Relaxed surfaces of Ta9Au2 (P4/nmm)

Miller indices refer to the conventional cell with roughly a = 3.3 Å, c = 36.6 Å. A slab's termination, or an adsorbate's site, needn't be the most stable one. Unless it was free, the lattice is the bulk crystal's, which may come from another functional.

A (001) slab with CO added as an adsorbate (Au16COTa72), relaxed in r2SCAN with the first 44 atoms held:
90
Lattice="6.6751 0 0 0 6.6751 0 0 0 48.5167" pbc="T T F"
Au 0.834 0.834 6.193
Au 4.172 0.834 6.193
Au 0.834 4.172 6.193
Au 4.172 4.172 6.193
Ta 2.503 2.503 7.759
Ta 5.841 2.503 7.759
Ta 2.503 5.841 7.759
Ta 5.841 5.841 7.759
Ta 0.834 0.834 9.305
Ta 4.172 0.834 9.305
Ta 0.834 4.172 9.305
Ta 4.172 4.172 9.305
Ta 2.503 2.503 10.91
Ta 5.841 2.503 10.91
Ta 2.503 5.841 10.91
Ta 5.841 5.841 10.91
Ta 0.834 0.834 12.609
Ta 4.172 0.834 12.609
Ta 0.834 4.172 12.609
Ta 4.172 4.172 12.609
Ta 2.503 2.503 14.205
Ta 5.841 2.503 14.205
Ta 2.503 5.841 14.205
Ta 5.841 5.841 14.205
Ta 0.834 0.834 15.74
Ta 4.172 0.834 15.74
Ta 0.834 4.172 15.74
Ta 4.172 4.172 15.74
Au 2.503 2.503 17.386
Au 5.841 2.503 17.386
Au 2.503 5.841 17.386
Au 5.841 5.841 17.386
Ta 0.834 0.834 19.028
Ta 4.172 0.834 19.028
Ta 0.834 4.172 19.028
Ta 4.172 4.172 19.028
Ta 2.503 2.503 20.565
Ta 5.841 2.503 20.565
Ta 2.503 5.841 20.565
Ta 5.841 5.841 20.565
Ta 0.834 0.834 22.163
Ta 4.172 0.834 22.163
Ta 0.834 4.172 22.163
Ta 4.172 4.172 22.163
Ta 2.503 2.503 23.864
Ta 5.841 2.503 23.864
Ta 2.503 5.841 23.864
Ta 5.841 5.841 23.864
Ta 0.834 0.834 25.46
Ta 4.172 0.834 25.462
Ta 0.834 4.172 25.462
Ta 4.172 4.172 25.462
Ta 2.503 2.503 27
Ta 5.841 2.503 27
Ta 2.503 5.841 27
Ta 5.841 5.841 27
Au 0.834 0.834 28.636
Au 4.172 0.834 28.638
Au 0.834 4.172 28.638
Au 4.172 4.172 28.634
Ta 2.505 2.505 30.282
Ta 5.839 2.505 30.282
Ta 2.505 5.839 30.282
Ta 5.839 5.839 30.282
Ta 0.834 0.834 31.804
Ta 4.172 0.834 31.821
Ta 0.834 4.172 31.821
Ta 4.172 4.172 31.815
Ta 2.5 2.5 33.413
Ta 5.843 2.5 33.413
Ta 2.5 5.843 33.413
Ta 5.843 5.843 33.413
Ta 0.834 0.834 35.105
Ta 4.172 0.834 35.127
Ta 0.834 4.172 35.127
Ta 4.172 4.172 35.091
Ta 2.485 2.485 36.719
Ta 5.859 2.485 36.719
Ta 2.485 5.859 36.719
Ta 5.859 5.859 36.719
Ta 4.172 4.172 38.136
Ta 4.172 0.834 38.245
Ta 0.834 4.172 38.245
Ta 0.834 0.834 38.577
Au 2.653 2.653 39.832
Au 5.691 2.653 39.832
Au 2.653 5.691 39.832
Au 5.691 5.691 39.832
C 0.834 0.834 40.758
O 0.834 0.834 41.922

A (001) slab with CO added as an adsorbate (Au16COTa72), relaxed in r2SCAN with the first 44 atoms held:
90
Lattice="6.6751 0 0 0 6.6751 0 0 0 48.5167" pbc="T T F"
Au 0.834 0.834 6.193
Au 4.172 0.834 6.193
Au 0.834 4.172 6.193
Au 4.172 4.172 6.193
Ta 2.503 2.503 7.759
Ta 5.841 2.503 7.759
Ta 2.503 5.841 7.759
Ta 5.841 5.841 7.759
Ta 0.834 0.834 9.305
Ta 4.172 0.834 9.305
Ta 0.834 4.172 9.305
Ta 4.172 4.172 9.305
Ta 2.503 2.503 10.91
Ta 5.841 2.503 10.91
Ta 2.503 5.841 10.91
Ta 5.841 5.841 10.91
Ta 0.834 0.834 12.609
Ta 4.172 0.834 12.609
Ta 0.834 4.172 12.609
Ta 4.172 4.172 12.609
Ta 2.503 2.503 14.205
Ta 5.841 2.503 14.205
Ta 2.503 5.841 14.205
Ta 5.841 5.841 14.205
Ta 0.834 0.834 15.74
Ta 4.172 0.834 15.74
Ta 0.834 4.172 15.74
Ta 4.172 4.172 15.74
Au 2.503 2.503 17.386
Au 5.841 2.503 17.386
Au 2.503 5.841 17.386
Au 5.841 5.841 17.386
Ta 0.834 0.834 19.028
Ta 4.172 0.834 19.028
Ta 0.834 4.172 19.028
Ta 4.172 4.172 19.028
Ta 2.503 2.503 20.565
Ta 5.841 2.503 20.565
Ta 2.503 5.841 20.565
Ta 5.841 5.841 20.565
Ta 0.834 0.834 22.163
Ta 4.172 0.834 22.163
Ta 0.834 4.172 22.163
Ta 4.172 4.172 22.163
Ta 2.507 2.499 23.864
Ta 5.835 2.509 23.863
Ta 2.497 5.847 23.863
Ta 5.845 5.836 23.863
Ta 4.185 0.821 25.459
Ta 0.817 0.851 25.459
Ta 0.848 4.159 25.459
Ta 4.154 4.188 25.459
Ta 2.544 2.46 27.011
Ta 5.793 2.551 27.01
Ta 5.882 5.797 27.008
Ta 2.456 5.889 27.01
Au 4.27 0.739 28.642
Au 0.729 0.934 28.642
Au 0.931 4.078 28.642
Au 4.068 4.273 28.642
Ta 2.544 2.46 30.282
Ta 5.794 2.55 30.29
Ta 5.879 5.799 30.283
Ta 2.456 5.887 30.29
Ta 4.183 0.822 31.829
Ta 0.814 0.854 31.828
Ta 0.846 4.159 31.827
Ta 4.151 4.191 31.828
Ta 2.503 2.502 33.422
Ta 5.83 2.514 33.421
Ta 5.841 5.839 33.418
Ta 2.491 5.85 33.421
Ta 0.84 0.856 35.129
Ta 4.153 0.851 35.128
Ta 0.845 4.16 35.128
Ta 4.148 4.165 35.129
Ta 5.832 2.511 36.726
Ta 2.493 5.847 36.726
Ta 5.834 5.845 36.693
Ta 2.497 2.508 36.822
Ta 0.767 0.792 38.285
Ta 4.219 0.784 38.285
Ta 0.774 4.229 38.286
Ta 4.212 4.237 38.285
Au 2.501 2.505 39.831
Au 5.817 2.517 39.855
Au 5.836 5.843 39.939
Au 2.486 5.858 39.855
C 2.43 2.55 41.838
O 2.391 2.579 42.975
